Relaxed surfaces of Cs7Ca2H11 (I4/mmm)

Miller indices refer to the conventional cell with roughly a = 4.5 Å, c = 49.4 Å. A slab's termination, or an adsorbate's site, needn't be the most stable one. Unless it was free, the lattice is the bulk crystal's, which may come from another functional.

A (001) slab (2 Ca, 7 Cs and 11 H atoms), relaxed in r2SCAN+rVV10 with the first 11 atoms held:
20
Lattice="4.5263 0 0 0 4.5263 0 0 0 38.049" pbc="T T F"
H 2.263 2.263 14.448
Cs 0 0 14.454
H 2.263 0 16.744
H 0 2.263 16.744
Ca 2.263 2.263 16.746
Cs 0 0 19.031
H 2.263 2.263 19.047
H 0 0 22.154
Cs 2.263 2.263 22.154
Cs 0 0 25.276
H 2.263 2.263 25.26
Cs 0 0 8.186
H 2.263 2.263 8.252
H 0 0 11.278
Cs 2.263 2.263 11.341
H 2.263 0 27.569
H 0 2.263 27.569
Ca 2.263 2.263 27.564
Cs 0 0 29.87
H 2.263 2.263 29.855

A (001) slab (2 Ca, 7 Cs and 11 H atoms), relaxed in r2SCAN+rVV10:
20
Lattice="4.5263 0 0 0 4.5263 0 0 0 38.0658" pbc="T T F"
H 0 0 8.246
Cs 2.263 2.263 8.225
Cs 0 0 11.348
H 2.263 2.263 11.313
H 2.263 0 13.627
H 0 2.263 13.627
Ca 2.263 2.263 13.622
Cs 0 0 15.906
H 2.263 2.263 15.92
H 0 0 19.033
Cs 2.263 2.263 19.033
H 2.263 2.263 22.146
Cs 0 0 22.16
H 2.263 0 24.439
H 0 2.263 24.439
Ca 2.263 2.263 24.444
Cs 0 0 26.718
H 2.263 2.263 26.753
H 0 0 29.82
Cs 2.263 2.263 29.84
